Relaxed structures: Fd-3m LaPt2(110) on Fm-3m VH2(111)

2 cells of LaPt2(110) on 11 of VH2(111), with [001] along [2-31]; the film is strained by +1.6% and −4.7% in the plane and +1.8% along its normal. The learned potential PET-MAD placed the film on the substrate, for up to three pairs of terminations. DFT then relaxed up to 6 Å on each side of the interface, with the rest of the substrate held and the rest of the film rigid, and the same atoms of each slab alone.

The interface (88 H, 20 La, 40 Pt and 44 V atoms), relaxed in r2SCAN+rVV10:
192
Lattice="-1.4785 7.6824 0 -10.3493 -2.5608 0 0 0 35.84" pbc="T T F"
H -10.349 -0.864 6.546
H -7.392 -0.864 6.546
H -4.435 -0.864 6.546
H -8.871 1.697 6.546
H -5.914 1.697 6.546
H -2.957 1.697 6.546
H -10.349 4.258 6.546
H -7.392 4.258 6.546
H -4.435 4.258 6.546
H -1.478 4.258 6.546
H -2.957 6.819 6.546
V -8.87 -0.008 7.314
V -5.913 -0.008 7.314
V -2.956 -0.009 7.314
V -10.348 2.552 7.314
V -7.391 2.552 7.314
V -4.434 2.552 7.314
V -1.477 2.552 7.314
V -8.87 5.113 7.314
V -5.913 5.113 7.314
V -2.956 5.113 7.314
V -1.477 7.674 7.314
H -8.872 -1.716 7.84
H -10.351 0.845 7.84
H -7.394 0.845 7.84
H -4.437 0.845 7.84
H -1.48 0.845 7.84
H -8.872 3.406 7.84
H -5.915 3.406 7.84
H -2.958 3.406 7.84
H -7.394 5.967 7.84
H -4.437 5.967 7.84
H -1.48 5.967 7.84
H -8.873 -0.002 9.055
H -5.916 -0.002 9.055
H -2.959 -0.002 9.055
H -10.351 2.558 9.055
H -7.394 2.558 9.055
H -4.437 2.558 9.055
H -1.48 2.558 9.055
H -8.873 5.119 9.055
H -5.916 5.119 9.055
H -2.959 5.119 9.055
H -1.48 7.68 9.055
V -8.873 -1.708 9.662
V -10.352 0.852 9.662
V -7.395 0.853 9.662
V -4.438 0.852 9.662
V -1.481 0.853 9.662
V -8.873 3.413 9.662
V -5.916 3.413 9.662
V -2.959 3.413 9.662
V -7.395 5.974 9.662
V -4.438 5.974 9.662
V -1.481 5.974 9.662
H -10.352 -0.856 10.254
H -7.395 -0.856 10.254
H -4.438 -0.856 10.254
H -8.873 1.705 10.254
H -5.916 1.705 10.254
H -2.96 1.705 10.254
H -10.352 4.265 10.254
H -7.395 4.265 10.254
H -4.438 4.265 10.254
H -1.481 4.265 10.254
H -2.96 6.826 10.254
H -8.871 -1.699 11.471
H -10.345 0.871 11.474
H -7.4 0.863 11.476
H -4.432 0.86 11.467
H -1.467 0.861 11.463
H -8.873 3.419 11.47
H -5.915 3.417 11.464
H -2.944 3.43 11.47
H -7.401 5.989 11.474
H -4.444 5.977 11.469
H -1.471 5.985 11.469
V -2.941 1.715 12.044
V -2.963 6.831 12.043
V -10.346 -0.835 12.06
V -7.402 -0.839 12.081
V -4.441 -0.841 12.073
V -8.878 1.717 12.08
V -5.911 1.707 12.061
V -10.344 4.272 12.077
V -7.394 4.277 12.053
V -4.436 4.267 12.063
V -1.464 4.29 12.078
H -0.009 0.014 12.649
H -4.424 2.557 12.631
H -8.877 0.018 12.714
H -5.919 0.003 12.698
H -2.966 0.007 12.654
H -10.342 2.572 12.72
H -7.389 2.566 12.662
H -1.479 2.575 12.671
H -8.874 5.135 12.667
H -5.92 5.124 12.681
H -2.956 5.126 12.659
H -4.481 -0.934 13.854
H -10.31 -0.83 13.911
H -7.397 -0.825 13.906
H -5.905 1.675 13.876
H -2.971 1.688 13.875
H -8.834 1.763 13.898
H -10.424 4.294 13.87
H -7.436 4.319 13.881
H -4.428 4.307 13.887
H -1.437 4.271 13.915
H -3.023 6.838 13.855
V -3.059 -0.049 14.448
V -4.452 2.606 14.4
V -8.965 5.138 14.439
V -2.935 5.148 14.425
V -5.876 -0.05 14.513
V -0.098 0.016 14.459
V -8.834 0.064 14.526
V -1.474 2.531 14.476
V -10.333 2.624 14.511
V -7.31 2.642 14.455
V -5.928 5.054 14.493
H -2.978 3.45 15.015
H -10.361 0.838 15.248
H -1.588 0.802 15.216
H -4.48 0.957 15.175
H -8.817 3.486 15.182
H -4.405 5.942 15.231
H -1.537 5.999 15.219
H -7.306 0.854 15.299
H -5.832 3.371 15.333
H -7.501 5.912 15.258
H -8.899 -1.659 15.361
Pt -7.981 1.714 16.739
Pt -2.631 3.248 16.724
Pt -10.868 4.868 16.71
Pt -5.885 6.471 16.693
La -5.045 1.794 17.512
La -1.984 0.081 17.6
La -7.148 -1.141 17.721
La -10.286 0.226 17.739
Pt -6.861 4.113 18.106
Pt -4.276 4.807 18.168
Pt -1.664 5.384 18.184
Pt -9.405 3.32 18.271
Pt -7.653 1.726 19.421
Pt -2.588 3.055 19.396
Pt -11.055 5.11 19.403
Pt -5.95 6.458 19.403
La -5.307 3.392 20.709
La -3.155 6.09 20.74
Pt -8.654 -0.408 20.806
Pt -3.499 0.891 20.815
Pt -0.905 1.521 20.774
La -10.487 2.068 20.777
La -8.307 4.763 20.756
Pt -6.073 0.234 20.9
Pt -7.739 1.84 22.183
Pt -2.564 3.121 22.183
Pt -11.064 5.039 22.183
Pt -5.889 6.319 22.183
La -7.156 -1.06 23.588
La -1.982 0.22 23.588
La -10.162 0.254 23.588
La -4.987 1.534 23.588
Pt -9.399 3.444 23.589
Pt -6.806 4.076 23.587
Pt -4.225 4.724 23.589
Pt -1.631 5.356 23.587
Pt -7.733 1.81 24.975
Pt -2.559 3.09 24.975
Pt -11.066 5.067 24.981
Pt -5.891 6.348 24.981
La -10.44 2.072 26.315
La -5.265 3.353 26.315
La -8.35 4.805 26.317
La -3.175 6.085 26.317
Pt -6.067 0.248 26.419
Pt -0.893 1.529 26.419
Pt -8.649 -0.405 26.474
Pt -3.475 0.875 26.474
Pt -9.652 -2.342 28.131
Pt -4.477 -1.062 28.131
Pt -7.672 1.545 28.129
Pt -2.497 2.825 28.129
Pt -9.4 3.443 28.822
Pt -6.81 4.079 28.755
Pt -4.225 4.723 28.822
Pt -1.635 5.36 28.755
La -7.114 -1.278 29.37
La -1.939 0.003 29.37
La -10.211 0.49 29.377
La -5.036 1.77 29.377

The strained slab of Fd-3m LaPt2(110) alone (20 La and 40 Pt atoms), relaxed in r2SCAN+rVV10:
60
Lattice="-1.4785 7.6824 0 -10.3493 -2.5608 0 0 0 26.88" pbc="T T F"
La -10.161 0.876 6.824
La -4.987 2.159 6.832
Pt -7.661 2.004 7.366
Pt -2.484 3.286 7.366
Pt -9.558 -1.93 7.518
Pt -4.383 -0.649 7.519
La -7.124 -0.714 8.477
La -1.948 0.567 8.476
Pt -9.417 3.633 8.622
Pt -4.242 4.914 8.623
Pt -6.821 4.269 8.71
Pt -1.646 5.55 8.709
Pt -7.775 1.948 10.034
Pt -2.602 3.228 10.034
Pt -11.034 5.138 10.104
Pt -5.86 6.418 10.104
La -10.475 2.024 11.086
La -5.301 3.307 11.09
Pt -6.078 0.321 11.438
Pt -0.903 1.601 11.438
La -8.307 4.802 11.378
La -3.131 6.083 11.377
Pt -8.639 -0.358 11.487
Pt -3.465 0.923 11.487
Pt -7.757 1.915 12.796
Pt -2.582 3.195 12.796
Pt -11.082 5.114 12.796
Pt -5.907 6.394 12.796
La -7.174 -0.986 14.201
La -10.18 0.328 14.2
La -2 0.295 14.201
La -5.005 1.608 14.2
Pt -9.417 3.518 14.202
Pt -6.824 4.15 14.2
Pt -4.243 4.799 14.202
Pt -1.649 5.431 14.2
Pt -7.751 1.885 15.587
Pt -2.577 3.165 15.587
Pt -11.084 5.142 15.594
Pt -5.909 6.422 15.594
La -10.458 2.147 16.927
La -5.283 3.427 16.927
La -8.368 4.879 16.93
La -3.193 6.16 16.93
Pt -6.085 0.323 17.031
Pt -0.911 1.603 17.031
Pt -8.667 -0.331 17.087
Pt -3.493 0.949 17.087
Pt -9.67 -2.268 18.744
Pt -4.495 -0.987 18.744
Pt -7.689 1.619 18.741
Pt -2.515 2.9 18.741
Pt -9.418 3.517 19.435
Pt -6.828 4.154 19.367
Pt -4.243 4.798 19.435
Pt -1.653 5.434 19.367
La -7.132 -1.203 19.982
La -1.957 0.077 19.982
La -10.229 0.564 19.99
La -5.054 1.845 19.99

The interface (88 H, 20 La, 40 Pt and 44 V atoms), relaxed in r2SCAN+rVV10:
192
Lattice="-1.4785 7.6824 0 -10.3493 -2.5608 0 0 0 38.4" pbc="T T F"
H -10.349 -0.864 7.536
H -7.392 -0.864 7.536
H -4.435 -0.864 7.536
H -8.871 1.697 7.536
H -5.914 1.697 7.536
H -2.957 1.697 7.536
H -10.349 4.258 7.536
H -7.392 4.258 7.536
H -4.435 4.258 7.536
H -1.478 4.258 7.536
H -2.957 6.819 7.536
V -8.87 -0.008 8.305
V -5.913 -0.008 8.305
V -2.956 -0.009 8.305
V -10.348 2.552 8.305
V -7.391 2.552 8.305
V -4.434 2.552 8.305
V -1.477 2.552 8.305
V -8.87 5.113 8.305
V -5.913 5.113 8.305
V -2.956 5.113 8.305
V -1.477 7.674 8.305
H -8.872 -1.716 8.831
H -10.351 0.845 8.831
H -7.394 0.845 8.831
H -4.437 0.845 8.831
H -1.48 0.845 8.831
H -8.872 3.406 8.831
H -5.915 3.406 8.831
H -2.958 3.406 8.831
H -7.394 5.967 8.831
H -4.437 5.967 8.831
H -1.48 5.967 8.831
H -8.873 -0.002 10.045
H -5.916 -0.002 10.045
H -2.959 -0.002 10.045
H -10.351 2.558 10.045
H -7.394 2.558 10.045
H -4.437 2.558 10.045
H -1.48 2.558 10.045
H -8.873 5.119 10.045
H -5.916 5.119 10.045
H -2.959 5.119 10.045
H -1.48 7.68 10.045
V -8.873 -1.708 10.653
V -10.352 0.852 10.653
V -7.395 0.853 10.653
V -4.438 0.852 10.653
V -1.481 0.853 10.653
V -8.873 3.413 10.653
V -5.916 3.413 10.653
V -2.959 3.413 10.653
V -7.395 5.974 10.653
V -4.438 5.974 10.653
V -1.481 5.974 10.653
H -10.352 -0.856 11.244
H -7.395 -0.856 11.244
H -4.438 -0.856 11.244
H -8.873 1.705 11.244
H -5.916 1.705 11.244
H -2.96 1.705 11.244
H -10.352 4.265 11.244
H -7.395 4.265 11.244
H -4.438 4.265 11.244
H -1.481 4.265 11.244
H -2.96 6.826 11.244
H -1.484 5.976 12.45
H -8.874 -1.695 12.464
H -10.354 0.856 12.469
H -7.376 0.859 12.462
H -4.413 0.861 12.465
H -1.479 0.871 12.465
H -8.864 3.407 12.452
H -5.902 3.417 12.455
H -2.954 3.418 12.465
H -7.401 6.003 12.46
H -4.442 5.982 12.453
V -10.351 4.262 13.027
V -7.385 4.289 13.02
V -4.431 4.273 13.043
V -2.964 6.828 13.043
V -10.347 -0.84 13.078
V -7.404 -0.839 13.082
V -4.435 -0.845 13.054
V -8.87 1.692 13.063
V -5.878 1.711 13.059
V -2.954 1.726 13.086
V -1.485 4.273 13.056
H -10.344 -2.558 13.616
H -10.351 2.549 13.648
H -7.376 2.567 13.556
H -8.864 5.121 13.636
H -5.912 5.128 13.636
H -5.911 0.001 13.693
H -2.963 0.015 13.673
H -4.415 2.581 13.735
H -1.477 2.58 13.713
H -2.958 5.13 13.657
H -8.876 -0.01 13.756
H -10.327 4.19 14.825
H -7.387 4.17 14.825
H -2.966 6.932 14.817
H -7.427 -0.879 14.933
H -10.333 -0.833 14.934
H -4.455 -0.84 14.894
H -8.888 1.613 14.883
H -5.824 1.734 14.879
H -2.932 1.771 14.902
H -4.397 4.294 14.885
H -1.491 4.312 14.865
V -7.396 2.435 15.307
V -10.309 2.51 15.44
V -8.857 4.975 15.424
V -11.758 5.101 15.388
V -5.944 5.055 15.413
V -5.932 0.062 15.491
V -2.983 0.065 15.475
V -1.453 2.606 15.531
V -2.943 5.29 15.459
V -8.88 -0.016 15.633
V -4.382 2.599 15.588
H -7.402 5.953 15.864
H -1.402 0.872 16.025
H -4.547 5.978 16.139
H -8.833 -1.837 16.233
H -5.965 3.38 16.208
H -2.901 3.61 16.217
H -1.337 5.941 16.248
H -7.391 0.933 16.34
H -4.459 0.855 16.285
H -8.825 3.284 16.262
H -10.393 0.916 16.391
Pt -7.71 5.952 17.585
Pt -2.821 7.235 17.573
Pt -3.112 1.712 17.843
La -7.165 2.777 18.253
La -1.841 4.312 18.341
La -10.233 4.618 18.452
La -5.016 5.639 18.558
Pt -10.652 -0.7 18.686
Pt -8.033 -0.077 18.735
Pt -5.309 0.561 18.847
Pt -9.634 1.711 19.915
Pt -4.337 2.901 19.966
Pt -1.235 -0.28 20.177
Pt -7.821 6.049 20.193
La -1.695 2.617 21.329
La -9.082 -1.309 21.416
La -3.894 -0.04 21.422
La -6.885 1.332 21.387
Pt -11.311 3.212 21.414
Pt -8.722 3.821 21.442
Pt -6.122 4.413 21.417
Pt -3.533 5.104 21.464
Pt -9.649 1.563 22.784
Pt -4.456 2.834 22.8
Pt -7.779 6.013 22.892
Pt -2.617 7.317 22.895
Pt -10.572 -0.667 24.22
Pt -7.978 -0.035 24.222
Pt -5.397 0.613 24.22
Pt -2.803 1.245 24.222
La -7.215 3.155 24.22
La -2.041 4.435 24.22
La -10.221 4.469 24.221
La -5.046 5.749 24.221
Pt -9.64 1.57 25.623
Pt -4.466 2.851 25.623
Pt -7.791 6.05 25.624
Pt -2.616 7.33 25.624
La -9.08 -1.307 26.955
La -3.905 -0.027 26.955
Pt -11.34 3.12 27.046
Pt -6.165 4.4 27.046
La -6.967 1.419 27.08
La -1.792 2.699 27.08
Pt -8.78 3.838 27.056
Pt -3.605 5.118 27.056
Pt -7.812 6.06 28.326
Pt -2.637 7.341 28.326
Pt -9.698 1.882 28.799
Pt -4.523 3.163 28.799
Pt -10.517 -0.64 29.497
Pt -5.342 0.641 29.497
Pt -7.968 0.038 29.65
Pt -2.794 1.318 29.65
La -10.286 4.587 30.006
La -5.112 5.867 30.006
La -7.136 2.779 30.38
La -1.962 4.06 30.38
Pt -7.8 5.572 30.939
Pt -2.626 6.853 30.939

The strained slab of Fd-3m LaPt2(110) alone (20 La and 40 Pt atoms), relaxed in r2SCAN+rVV10:
60
Lattice="-1.4785 7.6824 0 -10.3493 -2.5608 0 0 0 26.88" pbc="T T F"
Pt -2.508 6.845 6.746
Pt -7.687 5.583 6.756
La -1.85 4.102 7.215
La -7.034 2.863 7.311
La -10.197 4.615 7.766
La -5.007 5.905 7.767
Pt -7.919 0.025 7.99
Pt -2.741 1.299 7.972
Pt -10.49 -0.597 8.134
Pt -5.315 0.691 8.141
Pt -9.594 1.901 8.872
Pt -4.382 3.192 8.865
Pt -7.76 6.124 9.381
Pt -2.588 7.403 9.378
La -6.895 1.436 10.589
La -1.72 2.738 10.561
Pt -11.264 3.174 10.604
Pt -8.709 3.885 10.624
Pt -6.089 4.438 10.586
Pt -3.542 5.178 10.639
La -9.027 -1.27 10.711
La -3.849 0.019 10.711
Pt -9.58 1.566 11.982
Pt -4.404 2.848 11.982
Pt -7.704 6.026 12.092
Pt -2.532 7.316 12.093
Pt -10.505 -0.656 13.424
Pt -7.911 -0.023 13.426
Pt -5.33 0.625 13.424
Pt -2.736 1.257 13.426
La -7.148 3.167 13.425
La -1.973 4.447 13.425
La -10.154 4.48 13.425
La -4.979 5.761 13.425
Pt -9.573 1.582 14.828
Pt -4.398 2.863 14.828
Pt -7.723 6.061 14.828
Pt -2.549 7.342 14.828
La -9.012 -1.296 16.16
La -3.838 -0.015 16.16
La -6.899 1.43 16.284
La -1.725 2.711 16.284
Pt -11.273 3.132 16.25
Pt -8.713 3.85 16.261
Pt -6.098 4.412 16.25
Pt -3.538 5.13 16.261
Pt -7.745 6.072 17.531
Pt -2.57 7.353 17.531
Pt -9.631 1.894 18.003
Pt -4.456 3.175 18.003
Pt -10.45 -0.628 18.701
Pt -5.275 0.653 18.701
Pt -7.901 0.05 18.855
Pt -2.726 1.33 18.855
La -10.219 4.599 19.21
La -5.044 5.879 19.21
La -7.069 2.791 19.584
La -1.894 4.072 19.584
Pt -7.733 5.584 20.144
Pt -2.558 6.865 20.144

The interface (88 H, 20 La, 40 Pt and 44 V atoms), relaxed in r2SCAN+rVV10:
192
Lattice="-1.4785 7.6824 0 -10.3493 -2.5608 0 0 0 36" pbc="T T F"
H -10.349 -0.864 6.558
H -7.392 -0.864 6.558
H -4.435 -0.864 6.558
H -8.871 1.697 6.558
H -5.914 1.697 6.558
H -2.957 1.697 6.558
H -10.349 4.258 6.558
H -7.392 4.258 6.558
H -4.435 4.258 6.558
H -1.478 4.258 6.558
H -2.957 6.819 6.558
V -8.87 -0.008 7.326
V -5.913 -0.008 7.326
V -2.956 -0.009 7.326
V -10.348 2.552 7.326
V -7.391 2.552 7.326
V -4.434 2.552 7.326
V -1.477 2.552 7.326
V -8.87 5.113 7.326
V -5.913 5.113 7.326
V -2.956 5.113 7.326
V -1.477 7.674 7.326
H -8.872 -1.716 7.852
H -10.351 0.845 7.852
H -7.394 0.845 7.852
H -4.437 0.845 7.852
H -1.48 0.845 7.852
H -8.872 3.406 7.852
H -5.915 3.406 7.852
H -2.958 3.406 7.852
H -7.394 5.967 7.852
H -4.437 5.967 7.852
H -1.48 5.967 7.852
H -8.873 -0.002 9.066
H -5.916 -0.002 9.066
H -2.959 -0.002 9.066
H -10.351 2.558 9.066
H -7.394 2.558 9.066
H -4.437 2.558 9.066
H -1.48 2.558 9.066
H -8.873 5.119 9.066
H -5.916 5.119 9.066
H -2.959 5.119 9.066
H -1.48 7.68 9.066
V -8.873 -1.708 9.674
V -10.352 0.852 9.674
V -7.395 0.853 9.674
V -4.438 0.852 9.674
V -1.481 0.853 9.674
V -8.873 3.413 9.674
V -5.916 3.413 9.674
V -2.959 3.413 9.674
V -7.395 5.974 9.674
V -4.438 5.974 9.674
V -1.481 5.974 9.674
H -10.352 -0.856 10.265
H -7.395 -0.856 10.265
H -4.438 -0.856 10.265
H -8.873 1.705 10.265
H -5.916 1.705 10.265
H -2.96 1.705 10.265
H -10.352 4.265 10.265
H -7.395 4.265 10.265
H -4.438 4.265 10.265
H -1.481 4.265 10.265
H -2.96 6.826 10.265
H -8.86 -1.694 11.487
H -10.353 0.846 11.476
H -7.387 0.843 11.484
H -4.423 0.848 11.488
H -1.475 0.86 11.488
H -8.891 3.424 11.474
H -5.917 3.417 11.471
H -2.948 3.414 11.469
H -7.39 5.981 11.49
H -4.438 5.999 11.478
H -1.479 5.985 11.481
V -4.42 4.283 12.042
V -10.348 -0.858 12.099
V -7.373 -0.855 12.112
V -4.444 -0.852 12.116
V -8.875 1.712 12.056
V -5.903 1.697 12.053
V -2.95 1.716 12.075
V -10.355 4.284 12.083
V -7.415 4.266 12.069
V -1.484 4.267 12.064
V -2.956 6.838 12.077
H -8.863 -0.001 12.627
H -10.358 2.565 12.639
H -7.382 2.553 12.627
H -4.43 2.57 12.611
H -5.926 5.11 12.614
H -2.959 0.015 12.719
H -1.481 2.57 12.693
H -2.945 5.13 12.67
H -1.484 7.678 12.738
H -5.914 0.003 12.787
H -8.878 5.117 12.75
H -8.824 1.614 13.836
H -4.462 4.331 13.848
H -10.406 -0.893 13.934
H -4.447 -0.75 13.922
H -5.907 1.674 13.899
H -2.943 1.734 13.888
H -10.366 4.245 13.94
H -7.418 4.283 13.88
H -1.457 4.29 13.869
H -2.985 6.849 13.907
H -7.326 -0.918 13.978
V -8.881 -0.123 14.377
V -10.231 2.49 14.417
V -7.412 2.546 14.411
V -4.45 2.637 14.377
V -5.934 5.227 14.376
V -1.464 2.608 14.485
V -2.998 5.128 14.457
V -2.959 0.023 14.553
V -0.055 0 14.581
V -8.889 5.043 14.603
V -5.877 -0.004 14.7
H -5.929 3.472 15.036
H -7.44 0.857 15.149
H -1.433 5.903 15.061
H -8.915 -1.74 15.23
H -4.409 1.026 15.247
H -2.971 3.454 15.242
H -4.485 5.965 15.179
H -10.291 0.868 15.297
H -7.399 5.849 15.323
H -1.541 0.934 15.366
H -8.793 3.257 15.412
Pt -4.209 -0.768 16.881
Pt -9.304 -2.111 16.995
Pt -1.565 -0.211 16.992
Pt -6.784 -1.367 17.161
La -8.54 1.041 17.222
La -3.486 2.158 17.224
La -6.508 3.93 17.22
La -1.289 5.098 17.253
Pt -0.604 2.049 18.503
Pt -5.742 0.744 18.617
Pt -9.217 4.082 18.616
Pt -4.056 5.367 18.552
La -3.03 0.489 19.945
Pt -10.094 1.767 19.949
Pt -7.497 2.397 19.868
Pt -4.916 3.075 19.935
Pt -2.328 3.679 19.891
La -1.558 6.908 19.928
La -8.242 -0.773 19.959
La -6.738 5.635 19.974
Pt -0.666 2.122 21.349
Pt -5.834 0.878 21.383
Pt -9.138 3.955 21.384
Pt -3.96 5.255 21.366
Pt -9.338 -2.063 22.719
Pt -6.744 -1.431 22.717
Pt -4.163 -0.783 22.719
Pt -1.569 -0.151 22.717
La -8.573 1.115 22.718
La -3.399 2.396 22.718
La -6.404 3.709 22.718
La -1.229 4.99 22.718
Pt -5.829 0.815 24.121
Pt -0.654 2.095 24.121
Pt -9.154 4.013 24.121
Pt -3.979 5.294 24.121
Pt -10.074 1.774 25.512
Pt -7.489 2.416 25.491
Pt -4.899 3.054 25.512
Pt -2.314 3.697 25.491
La -8.27 -0.698 25.562
La -3.095 0.582 25.562
La -6.716 5.523 25.564
La -1.541 6.804 25.564
Pt -5.837 0.845 26.848
Pt -0.663 2.125 26.848
Pt -9.144 3.98 26.857
Pt -3.969 5.26 26.857
Pt -6.76 -1.42 28.132
Pt -1.585 -0.139 28.132
Pt -9.345 -2.07 28.19
Pt -4.171 -0.789 28.19
La -8.542 0.933 28.883
La -3.368 2.214 28.883
La -6.447 3.918 28.902
La -1.273 5.198 28.902
Pt -5.834 1.016 29.48
Pt -0.66 2.296 29.48
Pt -9.149 3.834 29.491
Pt -3.974 5.115 29.491

The strained slab of Fd-3m LaPt2(110) alone (20 La and 40 Pt atoms), relaxed in r2SCAN+rVV10:
60
Lattice="-1.4785 7.6824 0 -10.3493 -2.5608 0 0 0 25.6" pbc="T T F"
La -8.555 0.856 6.611
La -3.38 2.136 6.611
La -6.485 3.903 6.604
La -1.311 5.184 6.604
Pt -9.369 -2.111 7.071
Pt -4.194 -0.83 7.071
Pt -6.783 -1.463 7.151
Pt -1.609 -0.183 7.151
Pt -5.902 1.03 7.847
Pt -0.727 2.311 7.847
Pt -9.131 3.721 7.848
Pt -3.956 5.001 7.848
Pt -10.101 1.732 9.436
Pt -4.926 3.013 9.436
Pt -7.514 2.377 9.493
Pt -2.34 3.657 9.493
La -8.307 -0.757 9.607
La -3.133 0.523 9.607
La -6.725 5.501 9.606
La -1.55 6.781 9.606
Pt -5.854 0.8 10.92
Pt -0.68 2.08 10.92
Pt -9.18 3.947 10.922
Pt -4.006 5.228 10.922
Pt -9.364 -2.103 12.309
Pt -6.77 -1.471 12.307
Pt -4.189 -0.823 12.309
Pt -1.595 -0.191 12.307
La -8.599 1.075 12.308
La -3.424 2.356 12.308
La -6.43 3.669 12.307
La -1.255 4.95 12.307
Pt -5.855 0.775 13.71
Pt -0.68 2.055 13.71
Pt -9.18 3.973 13.71
Pt -4.005 5.254 13.71
Pt -10.1 1.734 15.101
Pt -7.515 2.376 15.08
Pt -4.925 3.014 15.101
Pt -2.34 3.656 15.08
La -8.295 -0.738 15.151
La -3.121 0.542 15.151
La -6.742 5.483 15.154
La -1.567 6.764 15.154
Pt -5.863 0.805 16.438
Pt -0.688 2.085 16.438
Pt -9.169 3.94 16.446
Pt -3.995 5.22 16.446
Pt -6.785 -1.46 17.721
Pt -1.611 -0.179 17.721
Pt -9.371 -2.11 17.779
Pt -4.197 -0.829 17.779
La -8.568 0.893 18.472
La -3.394 2.174 18.472
La -6.473 3.878 18.491
La -1.299 5.158 18.491
Pt -5.86 0.975 19.069
Pt -0.685 2.256 19.069
Pt -9.174 3.794 19.081
Pt -4 5.075 19.081
